Relaxed structures: Fm-3m Rh(110) on C2/c Ta6S(10-1)

8 cells of Rh(110) on 1 of Ta6S(10-1), with [1-10] along [010]; the film is strained by −1.8% and −2.1% in the plane and +1.6% along its normal. The learned potential PET-MAD placed the film on the substrate, for up to three pairs of terminations. DFT then relaxed up to 6 Å on each side of the interface, with the rest of the substrate held and the rest of the film rigid, and the same atoms of each slab alone.

The interface (72 Rh, 8 S and 48 Ta atoms), relaxed in r2SCAN+rVV10:
128
Lattice="5.2564 0 0 0 14.9043 0 0 0 38.4" pbc="T T F"
Ta 1.663 7.239 7.618
Ta 0.967 14.69 7.622
Ta 3.519 1.133 7.713
Ta 4.369 8.583 7.71
S 3.046 3.666 7.869
S 4.835 11.116 7.868
Ta 4.354 5.751 8.399
Ta 3.534 13.203 8.399
Ta 0.921 2.428 8.605
Ta 1.712 9.882 8.605
Ta 1.641 5.152 9.582
Ta 0.994 12.605 9.583
Ta 4.826 0.278 9.999
Ta 3.058 7.731 9.996
Ta 2.205 0.318 10.073
Ta 0.422 7.769 10.071
Ta 3.569 2.884 10.284
Ta 4.319 10.335 10.283
Ta 4.39 5.485 11.396
Ta 3.491 12.935 11.394
Ta 0.794 2.384 11.682
Ta 1.838 9.837 11.68
S 2.171 4.42 11.841
S 0.458 11.873 11.84
Ta 1.819 6.816 12.283
Ta 0.807 14.267 12.284
Ta 3.576 0.749 12.585
Ta 4.308 8.201 12.585
Ta 3.576 3.283 13.542
Ta 4.308 10.735 13.542
Ta 0.791 4.611 13.865
Ta 1.836 12.063 13.864
S 2.206 14.51 14.25
S 0.422 7.057 14.25
Ta 0.766 1.641 14.482
Ta 1.861 9.093 14.481
Ta 3.472 5.957 14.735
Ta 4.41 13.408 14.735
Ta 3.432 1.196 15.834
Ta 4.451 8.648 15.834
Ta 2.145 3.711 16.177
Ta 4.776 3.705 16.238
Ta 0.481 11.163 16.175
Ta 3.106 11.157 16.237
Ta 0.93 6.228 16.44
Ta 1.695 13.68 16.439
Ta 0.75 1.496 17.551
Ta 1.875 8.947 17.55
Ta 3.523 5.812 17.732
Ta 4.359 13.264 17.731
S 2.954 0.316 18.065
S 4.925 7.769 18.067
Ta 3.421 2.867 18.631
Ta 4.462 10.32 18.628
Ta 0.835 4.204 18.969
Ta 1.79 11.656 18.968
Rh 1.479 6.646 19.125
Rh 1.145 14.098 19.124
Rh 4.194 0.84 19.872
Rh 3.688 8.3 19.878
Rh 1.508 1.566 20.06
Rh 3.662 5.095 20.075
Rh 1.116 9.02 20.059
Rh 4.216 12.547 20.075
Rh 5.183 3.236 21.239
Rh 2.693 10.69 21.241
Rh 2.584 3.246 21.52
Rh 5.212 6.822 21.473
Rh 0.035 10.698 21.52
Rh 2.664 14.274 21.474
Rh 2.519 6.866 21.621
Rh 0.102 14.318 21.621
Rh 3.941 1.299 22.748
Rh 3.935 8.751 22.749
Rh 1.311 1.365 22.789
Rh 1.266 5.003 22.843
Rh 3.921 5.027 22.837
Rh 1.308 8.817 22.789
Rh 1.354 12.455 22.843
Rh 3.956 12.479 22.837
Rh 2.626 3.163 24.188
Rh 5.24 3.153 24.171
Rh 2.618 6.916 24.2
Rh 5.252 6.916 24.157
Rh 2.636 10.604 24.172
Rh 5.251 10.615 24.188
Rh 0.002 14.369 24.201
Rh 2.624 14.368 24.157
Rh 1.31 1.311 25.549
Rh 3.938 1.311 25.549
Rh 1.31 5.037 25.549
Rh 3.938 5.037 25.549
Rh 1.31 8.763 25.549
Rh 3.938 8.763 25.549
Rh 1.31 12.489 25.549
Rh 3.938 12.489 25.549
Rh 2.624 3.174 26.858
Rh 5.253 3.174 26.858
Rh 2.624 6.9 26.858
Rh 5.253 6.9 26.858
Rh 2.624 10.626 26.858
Rh 5.253 10.626 26.858
Rh 2.624 14.352 26.858
Rh 5.253 14.352 26.858
Rh 1.311 1.312 28.24
Rh 3.939 1.312 28.24
Rh 1.311 5.038 28.24
Rh 3.939 5.038 28.24
Rh 1.311 8.764 28.24
Rh 3.939 8.764 28.24
Rh 1.311 12.49 28.24
Rh 3.939 12.49 28.24
Rh 2.625 3.174 29.614
Rh 5.253 3.174 29.614
Rh 2.625 6.9 29.614
Rh 5.253 6.9 29.614
Rh 2.625 10.626 29.614
Rh 5.253 10.626 29.614
Rh 2.625 14.352 29.614
Rh 5.253 14.352 29.614
Rh 1.315 1.309 30.854
Rh 3.943 1.309 30.854
Rh 1.315 5.035 30.854
Rh 3.943 5.035 30.854
Rh 1.315 8.761 30.854
Rh 3.943 8.761 30.854
Rh 1.315 12.487 30.854
Rh 3.943 12.487 30.854

The slab of C2/c Ta6S(10-1) alone (8 S and 48 Ta atoms), relaxed in r2SCAN+rVV10:
56
Lattice="5.2564 0 0 0 14.9043 0 0 0 24" pbc="T T F"
Ta 3.519 1.133 6.647
Ta 1.663 7.239 6.552
Ta 4.369 8.583 6.644
Ta 0.967 14.69 6.555
S 3.046 3.666 6.802
S 4.835 11.116 6.802
Ta 4.354 5.751 7.332
Ta 3.534 13.203 7.333
Ta 0.921 2.428 7.538
Ta 1.712 9.882 7.538
Ta 1.641 5.152 8.515
Ta 0.994 12.605 8.516
Ta 4.826 0.278 8.932
Ta 3.058 7.731 8.929
Ta 2.205 0.318 9.007
Ta 0.422 7.769 9.005
Ta 3.569 2.884 9.217
Ta 4.319 10.335 9.216
Ta 4.39 5.485 10.329
Ta 3.491 12.935 10.327
Ta 0.794 2.384 10.615
Ta 1.838 9.837 10.613
S 2.171 4.42 10.774
S 0.458 11.873 10.774
Ta 1.819 6.816 11.216
Ta 0.807 14.267 11.218
Ta 3.576 0.749 11.518
Ta 4.308 8.201 11.518
Ta 3.576 3.283 12.475
Ta 4.308 10.735 12.475
Ta 0.792 4.654 12.795
Ta 1.836 12.106 12.795
S 0.429 7.066 13.231
S 2.199 14.518 13.231
Ta 0.801 1.642 13.422
Ta 1.827 9.094 13.421
Ta 3.479 5.969 13.68
Ta 4.405 13.421 13.681
Ta 3.529 1.161 14.817
Ta 4.355 8.613 14.817
Ta 2.185 3.71 15.018
Ta 0.442 11.162 15.019
Ta 4.81 3.72 15.092
Ta 3.074 11.171 15.092
Ta 0.939 6.287 15.481
Ta 1.689 13.739 15.481
Ta 0.912 1.562 16.445
Ta 1.717 9.014 16.445
Ta 3.489 5.688 16.68
Ta 4.395 13.14 16.68
S 3.057 0.348 17.203
S 4.826 7.8 17.203
Ta 3.477 2.853 17.384
Ta 4.407 10.305 17.384
Ta 0.932 4.256 17.513
Ta 1.696 11.708 17.513

The strained slab of Fm-3m Rh(110) alone (72 Rh atoms), relaxed in r2SCAN+rVV10:
72
Lattice="5.2564 0 0 0 14.9043 0 0 0 24" pbc="T T F"
Rh 1.306 1.335 6.683
Rh 3.934 1.335 6.683
Rh 1.306 5.061 6.683
Rh 3.934 5.061 6.683
Rh 1.306 8.787 6.683
Rh 3.934 8.787 6.683
Rh 1.306 12.513 6.683
Rh 3.934 12.513 6.683
Rh 2.621 3.197 7.933
Rh 5.249 3.197 7.933
Rh 2.621 6.923 7.933
Rh 5.249 6.923 7.933
Rh 2.621 10.649 7.933
Rh 5.249 10.649 7.933
Rh 2.621 14.376 7.933
Rh 5.249 14.376 7.933
Rh 1.306 1.335 9.288
Rh 3.934 1.335 9.288
Rh 1.306 5.061 9.288
Rh 3.934 5.061 9.288
Rh 1.306 8.787 9.288
Rh 3.934 8.787 9.288
Rh 1.306 12.513 9.288
Rh 3.934 12.513 9.288
Rh 2.62 3.198 10.674
Rh 5.248 3.198 10.674
Rh 2.62 6.924 10.674
Rh 5.248 6.924 10.674
Rh 2.62 10.65 10.674
Rh 5.248 10.65 10.674
Rh 2.62 14.376 10.674
Rh 5.248 14.376 10.674
Rh 1.305 1.335 12.012
Rh 3.934 1.335 12.012
Rh 1.305 5.061 12.012
Rh 3.934 5.061 12.012
Rh 1.305 8.787 12.012
Rh 3.934 8.787 12.012
Rh 1.305 12.513 12.012
Rh 3.934 12.513 12.012
Rh 2.62 3.198 13.321
Rh 5.248 3.198 13.321
Rh 2.62 6.924 13.321
Rh 5.248 6.924 13.321
Rh 2.62 10.65 13.321
Rh 5.248 10.65 13.321
Rh 2.62 14.376 13.321
Rh 5.248 14.376 13.321
Rh 1.306 1.335 14.703
Rh 3.934 1.335 14.703
Rh 1.306 5.062 14.703
Rh 3.934 5.062 14.703
Rh 1.306 8.788 14.703
Rh 3.934 8.788 14.703
Rh 1.306 12.514 14.703
Rh 3.934 12.514 14.703
Rh 2.621 3.198 16.078
Rh 5.249 3.198 16.078
Rh 2.621 6.924 16.078
Rh 5.249 6.924 16.078
Rh 2.621 10.65 16.078
Rh 5.249 10.65 16.078
Rh 2.621 14.376 16.078
Rh 5.249 14.376 16.078
Rh 1.31 1.332 17.317
Rh 3.938 1.332 17.317
Rh 1.31 5.059 17.317
Rh 3.938 5.059 17.317
Rh 1.31 8.785 17.317
Rh 3.938 8.785 17.317
Rh 1.31 12.511 17.317
Rh 3.938 12.511 17.317
